Relaxed structures from a DFT study of these cases:
- W on Ga's site with added H near the interface of amorphous HfO2 on amorphous InGa3Zn2O8
- W on Ga's site near the interface of amorphous HfO2 on amorphous InGa3Zn2O8

They can include metastable forms and reference structures, such as a clean host or a free molecule. Learned potentials proposed many of the starting structures, and made any amorphous part.

A periodic cell (Ga29HHf40In10O160WZn20, charge +4), relaxed in r2SCAN:
261
Lattice="11 0 0 0 11 0 0 0 25.96" pbc="T T T"
Ga 0.888 4.891 0.129
O 0.657 1.465 0.526
Ga 1.83 9.394 0.546
O 4.38 10.956 0.655
O 4.51 5.723 0.85
O 0.527 8.104 0.827
Zn 4.83 1.861 0.931
O 10.274 5.836 0.922
In 9.727 2.43 1.049
O 3.439 8.462 0.958
O 7.725 9.953 1.289
O 1.829 5.59 1.614
Zn 7.293 0.815 1.71
O 7.199 5.831 1.67
Zn 7.125 7.952 1.733
In 9.82 9.811 1.798
O 1.054 10.382 1.937
Zn 5.684 4.563 2.022
O 3.223 1.999 2.119
Ga 4.536 9.774 2.114
Ga 1.455 1.325 2.22
O 6.179 2.644 2.167
Ga 0.496 6.811 2.236
O 9.082 7.798 2.266
Zn 2.679 3.87 2.364
Ga 8.922 5.551 2.446
O 9.373 0.847 2.464
O 8.943 3.673 2.537
In 3.461 6.792 2.535
O 0.849 3.165 2.693
O 5.285 8.081 2.861
O 5.825 0.051 3.019
O 1.68 7.837 3.239
O 3.95 4.818 3.509
O 3.361 10.201 3.48
Zn 7.557 2.837 3.589
O 10.58 5.846 3.554
Zn 4.14 1.074 3.667
Ga 1.517 9.662 3.694
O 10.366 9.583 4.024
O 1.148 0.726 4.06
Ga 0.262 4.207 4.1
O 8.14 6.059 4.165
In 9.181 7.851 4.416
In 10.076 0.794 4.478
Ga 6.799 10.609 4.497
Ga 5.59 7.839 4.688
O 7.224 8.853 4.719
O 8.028 0.992 4.919
O 3.571 6.972 4.875
O 10.268 3.031 5.126
O 6.628 3.523 5.093
O 3.62 1.977 5.246
Ga 3.359 5.137 5.302
O 1.472 4.928 5.442
Ga 7.285 5.157 5.457
O 1.746 9.487 5.635
O 5.927 6.357 5.692
O 5.917 0.218 6.013
In 1.982 0.917 5.974
Zn 5.03 2.918 6.1
Ga 2.888 8.145 6.09
O 10.107 7.482 6.389
O 4.684 8.706 6.362
O 10.682 0.163 6.479
Zn 0.038 9.235 6.588
Ga 7.484 1.154 6.742
Zn 0.718 6.127 6.831
Ga 10.537 3.145 6.911
O 4.065 4.502 6.932
O 8.19 5.154 7.091
Ga 4.823 10.36 7.165
O 1.05 2.214 7.344
Zn 5.597 7.147 7.364
O 3.152 0.045 7.534
O 6.269 2.334 7.541
O 9.045 2.244 7.598
O 2.109 7.325 7.571
Ga 8.911 6.783 7.747
O 8.267 10.731 7.769
O 7.382 7.786 7.923
O 10.748 4.652 8.042
Ga 9.938 0.498 8.16
In 7.604 3.676 8.537
O 0.452 9.789 8.628
O 5.778 10.383 8.743
Zn 2.056 2.534 8.842
Ga 7.444 9.404 8.789
Ga 4.157 4.662 8.861
O 4.652 6.624 8.892
O 10.385 6.929 8.995
Ga 2.227 10.321 8.97
Zn 5.486 1.477 9.157
O 3.869 2.808 9.314
Ga 2.801 7.285 9.395
O 3.484 9.099 9.548
O 5.964 4.465 9.736
O 8.399 5.666 9.661
W 10.207 5.085 9.846
O 2.655 5.458 9.843
Ga 10.792 8.579 9.943
O 9.937 0.815 9.973
O 7.248 2.06 9.963
O 8.958 8.998 9.984
O 1.982 0.8 10.063
O 0.949 3.554 10.203
In 6.307 6.479 10.281
O 6.474 8.618 10.425
H 0.412 2.871 10.627
O 9.406 3.645 10.627
O 1.41 7.916 10.631
Ga 4.914 9.8 10.617
O 5.03 0.661 10.897
Ga 8.379 0.984 10.944
Zn 0.486 0.313 11.153
In 3.435 1.829 11.336
O 0.043 5.703 11.275
Zn 6.637 3.227 11.377
Ga 1.907 4.839 11.507
Ga 8.013 8.829 11.571
O 5.059 6.471 11.925
O 10.942 9.55 11.883
O 3.372 3.791 12.004
O 7.981 10.57 12.113
O 4.625 9.384 12.383
O 7.921 1.997 12.502
Ga 1.072 8.072 12.516
O 10.685 1.248 12.643
Ga 4.616 4.916 12.729
In 9.673 3.089 12.783
O 7.634 7.614 12.83
O 2.504 0.873 12.916
O 2.078 6.252 12.864
O 0.815 3.743 13.011
O 6.093 3.873 13.018
Zn 5.702 7.941 13.117
Zn 9.815 10.514 13.19
O 10.59 7.363 13.451
Zn 3.4 10.183 13.572
O 9.302 4.81 13.79
Hf 0.256 5.577 13.969
O 2.094 8.61 14.024
Hf 1.237 1.887 14.097
Hf 7.021 1.028 14.178
Zn 8.736 7.037 14.38
O 4.377 5.21 14.552
O 8.689 10.986 14.717
Hf 3.219 6.934 14.754
O 5.25 1.906 14.873
O 5.006 7.912 14.91
O 10.351 2.541 15.003
O 0.539 0.18 15.188
O 7.714 2.581 15.241
Hf 5.886 3.902 15.195
O 6.091 10.528 15.257
O 1.7 5.682 15.385
O 3.179 10.563 15.449
O 2.307 2.639 15.525
O 7.309 5.235 15.73
O 10.188 5.875 15.786
Hf 9.144 4.109 15.899
O 8.086 8.006 15.937
Hf 9.819 0.864 16.078
Hf 1.491 9.563 16.181
Hf 4.633 0.601 16.366
Hf 6.248 8.774 16.385
O 2.723 7.731 16.583
O 0.064 8.105 16.687
O 0.089 3.913 17.097
O 5.43 3.98 17.129
Hf 0.802 6.252 17.14
Hf 1.956 3.095 17.389
O 10.233 10.366 17.403
O 6.112 1.21 17.641
O 5.533 7.236 17.592
Hf 9.191 8.46 17.676
O 4.903 9.829 17.676
O 3.581 1.811 17.847
O 9.482 1.823 17.816
O 8.481 4.266 17.766
Hf 6.85 5.612 17.857
O 7.529 9.645 17.876
O 2.207 10.061 17.899
O 2.322 4.964 18.047
Hf 3.697 8.118 18.434
O 1.066 1.648 18.503
O 8.292 6.847 18.611
Hf 5.362 2.805 18.846
Hf 10.106 3.618 18.928
O 10.806 5.729 18.89
O 1.697 7.526 18.991
Hf 10.201 0.404 19.186
Hf 6.563 10.976 19.243
Hf 2.748 0.45 19.357
O 6.186 4.705 19.518
O 10.174 8.432 19.498
O 3.895 6.497 19.698
O 7.012 2.078 19.833
O 4.713 0.938 19.973
Hf 1.833 5.643 19.974
O 3.39 9.446 20.058
O 8.48 10.796 20.078
O 0.866 3.839 20.238
O 0.844 10.754 20.194
O 8.948 4.529 20.31
O 9.981 2.05 20.4
O 4.205 3.442 20.421
Hf 9.494 6.51 20.444
Hf 0.959 8.758 20.537
O 6.205 9.758 20.892
O 2.418 1.567 21.121
Hf 4.777 5.335 21.2
Hf 7.609 3.322 21.292
O 0.433 6.771 21.277
O 8.083 7.681 21.305
Hf 0.626 2.269 21.543
O 2.705 5.608 21.779
Hf 8.147 9.632 21.785
Hf 4.435 9.047 21.875
O 10.313 9.432 21.922
Hf 4.253 2.015 22.012
O 6.652 4.934 22.047
O 5.321 7.187 22.039
O 2.337 8.441 22.105
O 6.255 2.17 22.5
O 9.161 5.755 22.517
O 4.294 10.965 22.527
O 8.762 2.801 22.873
O 4.26 3.971 22.896
Hf 7.256 6.714 22.973
O 0.576 3.469 23.125
Hf 1.684 6.793 23.104
O 0.457 0.948 23.25
O 7.155 8.762 23.431
O 8.704 10.762 23.461
Hf 10.687 10.159 23.727
Hf 9.735 4.339 23.805
O 3.22 1.733 24.023
O 0.41 8.24 23.995
O 4.247 8.911 24.044
Hf 7.147 2.216 24.384
O 0.317 5.81 24.481
O 5.774 5.96 24.514
O 3.106 6.339 24.459
Hf 3.981 10.867 24.561
O 6.117 0.333 24.672
Hf 1.326 2.146 24.716
Hf 4.176 4.473 24.772
O 8.426 6.754 24.771
O 8.093 3.964 24.988
O 1.935 10.424 25
Hf 7.516 9.946 25.12
O 5.483 3.021 25.394
Hf 10.203 7.382 25.384
Hf 4.622 7.461 25.41
O 10.711 3.503 25.509
O 2.369 3.81 25.53
O 9.635 9.452 25.478
Zn 7.256 5.492 25.769
O 8.221 1.315 25.9
O 6.279 8.405 25.948

A periodic cell (Ga29HHf40In10O160WZn20, charge +4), relaxed in r2SCAN:
261
Lattice="11 0 0 0 11 0 0 0 25.96" pbc="T T T"
Ga 0.879 4.874 0.142
O 0.645 1.41 0.514
Ga 1.812 9.361 0.545
O 4.389 10.946 0.646
O 4.496 5.712 0.827
O 0.555 8.034 0.8
Zn 4.809 1.859 0.918
O 10.241 5.81 0.934
O 3.432 8.451 0.943
In 9.716 2.383 1.034
O 7.696 9.933 1.3
O 1.796 5.561 1.645
O 7.202 5.813 1.65
Zn 7.255 0.8 1.699
Zn 7.129 7.917 1.717
In 9.796 9.808 1.809
Zn 5.664 4.567 2.044
O 1.012 10.326 1.959
O 3.209 1.971 2.12
O 6.174 2.632 2.125
Ga 4.562 9.759 2.087
Ga 1.437 1.292 2.217
Ga 0.445 6.796 2.253
O 9.117 7.824 2.277
Zn 2.679 3.846 2.366
Ga 8.909 5.466 2.433
O 9.381 0.812 2.478
O 8.93 3.6 2.544
In 3.423 6.788 2.498
O 0.835 3.119 2.659
O 5.264 8.06 2.831
O 5.822 0.052 3.032
O 1.641 7.826 3.241
O 3.981 4.834 3.465
O 3.389 10.179 3.456
Zn 7.517 2.781 3.582
O 10.547 5.791 3.559
Zn 4.12 1.054 3.681
Ga 1.587 9.654 3.702
O 1.151 0.686 4.065
Ga 0.262 4.155 4.063
O 8.085 6.005 4.111
O 10.262 9.56 4.21
In 9.06 7.804 4.416
In 10.072 0.828 4.493
Ga 6.788 10.608 4.517
Ga 5.485 7.853 4.672
O 7.146 8.834 4.729
O 8.02 0.994 4.938
O 3.528 6.991 4.88
O 6.503 3.51 5.002
O 10.293 3.007 5.14
O 3.582 1.968 5.245
O 1.538 4.88 5.324
Ga 3.429 5.138 5.274
Ga 7.191 5.12 5.394
O 5.877 6.361 5.647
O 1.74 9.463 5.63
O 5.919 0.208 6.037
In 1.928 0.975 6.029
Zn 5.001 2.873 6.125
Ga 2.84 8.119 6.155
Zn 10.873 9.27 6.228
O 10.082 7.403 6.365
O 4.634 8.709 6.377
O 10.74 0.207 6.495
Zn 0.687 6.054 6.59
Ga 7.506 1.119 6.784
Ga 10.494 3.195 6.941
O 4.078 4.506 6.919
O 8.108 5.084 6.992
Ga 4.811 10.358 7.191
Zn 5.671 7.195 7.32
O 1.023 2.298 7.409
O 3.149 0.079 7.54
O 6.281 2.327 7.534
O 9.047 2.226 7.628
O 2.008 7.274 7.605
Ga 8.925 6.627 7.742
O 8.332 10.682 7.754
O 10.653 4.808 7.931
O 7.445 7.751 7.955
Ga 9.997 0.45 8.211
In 7.622 3.686 8.534
H 0.356 7.17 8.504
O 5.823 10.357 8.73
O 4.677 6.683 8.825
Ga 7.489 9.386 8.807
O 0.422 9.96 8.762
Ga 4.192 4.708 8.852
Zn 1.952 2.696 8.956
O 10.517 7.093 9.007
Ga 2.226 10.426 9.003
Zn 5.449 1.536 9.142
O 3.831 2.88 9.308
Ga 2.852 7.332 9.413
O 8.519 5.691 9.462
O 3.473 9.155 9.528
O 6 4.518 9.712
O 2.804 5.543 9.946
O 9.824 0.821 10.028
O 7.19 2.11 9.992
W 10.316 4.982 9.955
O 1.965 0.922 10.08
O 0.863 3.89 10.137
Ga 10.801 8.77 10.098
O 8.952 9.044 10.102
In 6.369 6.523 10.183
O 6.491 8.622 10.433
O 1.425 7.935 10.624
Ga 4.934 9.804 10.603
O 9.302 3.67 10.657
O 4.976 0.654 10.812
Ga 8.268 0.988 10.983
Zn 0.428 0.472 11.108
In 3.457 1.855 11.346
Zn 6.736 3.299 11.425
O 10.758 5.842 11.421
Ga 1.969 4.827 11.522
Ga 7.955 8.943 11.663
O 5.163 6.51 11.883
O 0.045 9.606 11.904
O 3.443 3.806 12.014
O 7.627 10.669 12.125
O 4.622 9.38 12.368
O 7.986 2.048 12.541
Ga 1.145 8.059 12.501
O 10.778 1.237 12.711
In 9.797 3.049 12.709
Ga 4.688 4.972 12.671
O 2.048 6.269 12.822
O 7.668 7.736 12.943
O 2.593 0.903 12.955
O 0.899 3.764 12.98
O 6.147 3.939 13.042
Zn 5.711 7.957 13.132
Zn 10.269 10.434 13.468
O 10.647 7.474 13.55
Zn 3.439 10.2 13.583
O 9.353 4.695 13.793
Hf 0.211 5.599 13.933
O 2.139 8.618 14.014
Hf 7.155 0.83 14.113
Hf 1.319 1.903 14.134
Zn 8.854 7.287 14.436
O 4.33 5.205 14.504
O 8.778 10.733 14.646
O 5.411 1.874 14.84
Hf 3.197 6.94 14.757
O 4.991 7.879 14.918
O 0.491 0.102 15.107
O 10.518 2.539 15.062
Hf 5.758 3.893 15.163
O 6.099 10.459 15.246
O 8.026 2.167 15.372
O 1.665 5.686 15.35
O 2.422 2.651 15.548
O 3.163 10.603 15.462
O 7.289 5.042 15.693
O 10.157 5.87 15.761
Hf 9.174 4.057 15.869
Hf 9.701 0.922 16.027
O 8.044 7.921 16.034
Hf 1.486 9.555 16.181
Hf 4.684 0.601 16.331
Hf 6.212 8.735 16.421
O 2.694 7.727 16.58
O 0.032 8.11 16.702
O 5.363 3.944 17.114
O 0.127 3.958 17.103
Hf 0.771 6.235 17.122
Hf 1.988 3.107 17.4
O 10.128 10.399 17.383
O 5.504 7.186 17.592
O 4.849 9.8 17.638
O 6.112 1.177 17.658
O 8.516 4.282 17.745
Hf 9.171 8.478 17.718
O 9.528 1.865 17.815
Hf 6.873 5.58 17.833
O 3.592 1.784 17.852
O 7.474 9.62 17.913
O 2.151 10.064 17.907
O 2.327 4.986 18.041
Hf 3.678 8.101 18.437
O 1.084 1.669 18.517
O 8.271 6.835 18.642
Hf 5.359 2.789 18.842
Hf 10.125 3.63 18.924
O 10.805 5.74 18.897
O 1.691 7.535 19.001
Hf 10.22 0.428 19.155
Hf 6.582 10.98 19.277
Hf 2.755 0.446 19.35
O 6.186 4.695 19.483
O 10.165 8.426 19.517
O 3.887 6.494 19.709
O 7.024 2.074 19.83
O 4.722 0.933 19.989
Hf 1.829 5.654 19.974
O 3.402 9.443 20.05
O 8.505 10.796 20.08
O 0.875 3.845 20.245
O 0.842 10.758 20.191
O 8.944 4.52 20.299
O 9.982 2.058 20.402
O 4.209 3.436 20.413
Hf 9.487 6.498 20.445
Hf 0.948 8.764 20.545
O 6.221 9.761 20.918
O 2.421 1.562 21.116
Hf 4.774 5.325 21.194
Hf 7.626 3.31 21.291
O 0.429 6.767 21.284
O 8.094 7.679 21.319
Hf 0.628 2.265 21.539
O 2.703 5.602 21.781
Hf 8.167 9.63 21.794
Hf 4.435 9.037 21.869
O 10.325 9.434 21.936
Hf 4.254 2.003 22.004
O 6.652 4.922 22.027
O 5.327 7.18 22.036
O 2.335 8.435 22.105
O 6.258 2.157 22.493
O 9.155 5.725 22.512
O 4.282 10.954 22.525
O 8.759 2.786 22.883
O 4.255 3.957 22.888
Hf 7.258 6.702 22.966
O 0.566 3.457 23.132
Hf 1.675 6.784 23.1
O 0.465 0.936 23.249
O 7.181 8.747 23.444
O 8.714 10.757 23.476
Hf 10.696 10.151 23.744
Hf 9.729 4.327 23.819
O 3.213 1.719 24.03
O 0.393 8.221 23.991
O 4.25 8.898 24.035
Hf 7.141 2.189 24.375
O 0.314 5.792 24.494
O 5.77 5.939 24.5
O 3.101 6.326 24.451
Hf 3.972 10.85 24.555
O 6.11 0.312 24.657
Hf 1.321 2.136 24.716
Hf 4.166 4.457 24.765
O 8.427 6.702 24.764
O 8.099 3.918 25.014
O 1.926 10.392 25.002
Hf 7.514 9.937 25.124
O 5.476 3.003 25.372
Hf 4.62 7.441 25.395
Hf 10.194 7.363 25.383
O 10.713 3.48 25.523
O 2.365 3.796 25.543
O 9.634 9.432 25.499
Zn 7.237 5.45 25.754
O 8.21 1.266 25.898
O 6.279 8.383 25.94

A periodic cell (Ga29HHf40In10O160WZn20, charge +4), relaxed in HSE06:
261
Lattice="11 0 0 0 11 0 0 0 25.96" pbc="T T T"
Ga 0.877 4.933 0.166
O 0.636 1.481 0.53
Ga 1.823 9.433 0.588
O 4.404 10.996 0.656
O 4.529 5.772 0.792
O 0.525 8.147 0.83
O 10.284 5.897 0.935
O 3.445 8.506 0.932
Zn 4.843 1.902 0.987
In 9.724 2.463 1.077
O 7.75 9.999 1.297
O 1.844 5.646 1.619
Zn 7.311 0.864 1.736
O 7.219 5.878 1.733
Zn 7.143 8.004 1.765
In 9.806 9.867 1.875
O 1.022 10.429 1.961
O 3.222 2.024 2.133
O 6.253 2.68 2.143
Zn 5.703 4.625 2.11
Ga 4.562 9.825 2.108
Ga 1.445 1.371 2.231
Zn 2.703 3.91 2.344
Ga 0.499 6.863 2.254
O 9.092 7.844 2.34
O 9.36 0.915 2.506
O 8.98 3.735 2.545
Ga 8.941 5.612 2.531
In 3.459 6.862 2.487
O 0.861 3.204 2.617
O 5.307 8.145 2.805
O 5.824 0.1 3.029
O 1.685 7.912 3.201
O 4.072 4.867 3.385
O 3.357 10.217 3.445
Zn 7.6 2.907 3.596
O 10.62 5.866 3.55
Zn 4.074 1.056 3.706
Ga 1.509 9.733 3.711
Ga 0.303 4.216 4.046
O 1.165 0.803 4.086
O 10.309 9.685 4.057
O 8.241 6.07 4.292
In 10.101 0.877 4.537
In 9.133 7.949 4.488
Ga 6.801 10.682 4.509
Ga 5.56 7.915 4.643
O 3.63 7.033 4.745
O 7.2 8.919 4.695
O 8.067 1.003 4.987
O 10.351 3.065 5.127
O 6.654 3.577 5.077
O 1.652 4.953 5.192
Ga 3.517 5.181 5.185
O 3.615 2.015 5.255
Ga 7.258 5.206 5.532
O 5.932 6.444 5.637
O 1.689 9.478 5.577
O 5.912 0.288 6.005
In 1.904 1.183 6.048
Ga 2.918 8.216 5.953
Zn 5.103 2.861 6.083
O 4.69 8.792 6.256
O 10.092 7.64 6.401
Zn 0.841 6.152 6.517
O 10.786 0.339 6.575
Zn 0.021 9.368 6.604
Ga 7.508 1.133 6.8
O 4.191 4.51 6.767
Ga 10.483 3.423 6.924
Ga 4.781 10.423 7.132
O 7.957 5.226 7.262
Zn 5.81 7.311 7.314
O 3.053 0.015 7.427
O 1.028 2.531 7.414
O 2.103 7.375 7.378
O 6.307 2.31 7.573
O 9.1 2.36 7.643
O 10.582 5.154 7.559
Ga 9.127 6.633 7.688
O 8.348 10.822 7.872
O 7.553 7.787 8.053
Ga 9.974 0.687 8.278
In 7.583 3.629 8.604
O 0.31 9.83 8.649
Ga 4.242 4.563 8.651
O 4.646 6.772 8.689
O 5.79 10.395 8.657
Ga 7.46 9.448 8.851
Ga 2.16 10.238 8.854
Zn 1.894 2.419 9.031
Ga 2.83 7.264 9.126
Zn 5.48 1.516 9.226
O 3.824 2.753 9.164
H 0.232 5.238 9.177
O 9.839 7.038 9.447
O 5.931 4.614 9.537
O 2.766 5.389 9.502
O 3.449 9.083 9.45
O 1.983 0.592 10.041
Ga 10.631 8.732 10.013
O 7.19 2.067 10.131
O 9.916 1.092 10.152
O 0.22 5.148 10.16
In 6.102 6.595 10.179
O 8.593 4.421 10.303
O 1.361 7.8 10.315
O 8.841 9.445 10.252
O 6.37 8.713 10.457
Ga 4.806 9.806 10.588
O 4.905 0.618 10.849
O 1.348 2.945 10.867
Ga 8.247 0.816 10.993
Ga 2.037 4.678 11.025
W 9.575 5.824 10.971
O 8.005 6.746 11.202
In 3.376 1.866 11.273
Zn 7.286 3.383 11.646
Zn 1.055 10.968 11.565
Ga 7.79 8.802 11.723
In 10.492 2.517 11.789
O 3.553 3.827 11.835
O 5.003 6.547 11.932
O 0.051 9.307 11.898
Ga 1.202 7.7 12.147
O 9.939 4.435 12.301
O 10.441 6.782 12.348
O 4.479 9.281 12.324
O 7.557 10.628 12.263
O 8.39 1.976 12.527
O 1.841 5.866 12.501
Ga 4.731 4.918 12.584
O 2.628 0.637 12.808
O 10.975 0.885 12.917
O 6.257 4.037 13.087
Zn 5.584 7.978 13.169
O 7.525 8.065 13.389
Zn 10.12 10.172 13.45
Zn 3.377 9.954 13.635
O 0.863 3.22 13.733
Hf 0.355 5.086 13.728
O 2.081 8.23 13.716
Hf 7.302 0.791 14.065
Hf 1.542 1.33 14.385
O 4.194 5.179 14.415
Zn 8.234 6.769 14.612
O 5.657 1.937 14.843
Hf 3.12 6.892 14.791
O 8.728 10.617 14.777
O 9.707 5.491 14.869
O 4.838 7.904 14.985
O 0.317 10.569 15.048
Hf 5.598 3.918 15.135
O 5.957 10.525 15.187
O 8.461 2.145 15.29
O 1.487 5.715 15.313
O 2.865 10.618 15.407
O 2.996 2.287 15.55
O 7.221 5.017 15.619
O 0.423 1.87 16.019
Hf 9.01 3.961 16.003
Hf 9.801 0.737 16.141
Hf 4.528 0.741 16.229
O 7.806 7.658 16.299
Hf 6.097 8.849 16.415
Hf 1.242 9.422 16.433
O 2.535 7.694 16.602
O 10.792 7.868 16.713
O 10.902 4.158 16.964
O 5.342 4.015 17.111
Hf 1.817 2.901 17.192
Hf 0.815 6.162 17.218
O 4.692 9.83 17.535
O 10.247 10.278 17.504
O 5.915 1.219 17.633
O 5.386 7.268 17.644
O 8.394 4.314 17.791
Hf 9.025 8.413 17.817
O 9.454 1.804 17.87
Hf 6.759 5.686 17.852
O 7.421 9.715 17.87
O 3.441 1.823 17.965
O 2.177 4.779 18.036
O 2.05 10.086 18.019
Hf 3.619 8.128 18.475
O 0.973 1.827 18.673
Hf 5.247 2.859 18.849
O 8.177 6.827 18.792
O 10.755 5.714 18.937
Hf 10.12 3.641 18.978
O 1.626 7.481 18.972
Hf 6.513 0.075 19.293
Hf 10.163 0.456 19.26
Hf 2.716 0.5 19.445
O 6.061 4.791 19.465
O 10.109 8.388 19.557
O 3.792 6.472 19.705
O 6.941 2.131 19.8
O 4.68 0.965 20.018
Hf 1.798 5.618 20.025
O 3.416 9.462 20.055
O 8.44 10.821 20.094
O 8.898 4.495 20.296
O 0.804 10.784 20.254
O 0.741 3.906 20.386
O 9.911 2.073 20.476
O 4.18 3.465 20.474
Hf 9.454 6.472 20.519
Hf 0.877 8.764 20.58
O 6.195 9.807 20.909
O 2.39 1.612 21.179
Hf 4.752 5.358 21.224
Hf 7.597 3.3 21.334
O 0.424 6.778 21.302
O 8.084 7.697 21.362
Hf 0.58 2.277 21.607
O 2.676 5.608 21.813
Hf 8.121 9.641 21.816
Hf 4.424 9.082 21.899
O 10.306 9.444 21.939
O 6.65 4.948 22.007
O 5.304 7.214 22.027
Hf 4.229 2.06 22.077
O 2.319 8.458 22.081
O 6.245 2.185 22.515
O 9.134 5.728 22.508
O 4.267 10.998 22.546
O 8.728 2.834 22.932
O 4.274 4.017 22.933
Hf 7.237 6.72 22.998
Hf 1.686 6.821 23.133
O 0.532 3.473 23.184
O 0.443 0.965 23.298
O 7.15 8.774 23.453
O 8.704 10.767 23.464
Hf 10.679 10.175 23.759
Hf 9.706 4.377 23.874
O 3.204 1.763 24.046
O 0.415 8.267 24.003
O 4.246 8.948 24.041
Hf 7.125 2.248 24.43
O 0.319 5.838 24.492
O 5.799 6 24.507
O 3.124 6.387 24.456
Hf 3.967 10.896 24.586
O 6.12 0.36 24.673
Hf 1.312 2.193 24.752
Hf 4.176 4.524 24.821
O 8.463 6.717 24.753
O 8.071 3.99 25.04
O 1.945 10.443 25.033
Hf 7.521 9.983 25.14
O 5.459 3.048 25.409
Hf 10.211 7.414 25.402
Hf 4.644 7.503 25.413
O 9.625 9.462 25.478
O 10.705 3.548 25.557
O 2.363 3.853 25.554
Zn 7.26 5.537 25.826
O 8.233 1.342 25.897
O 6.308 8.434 25.954
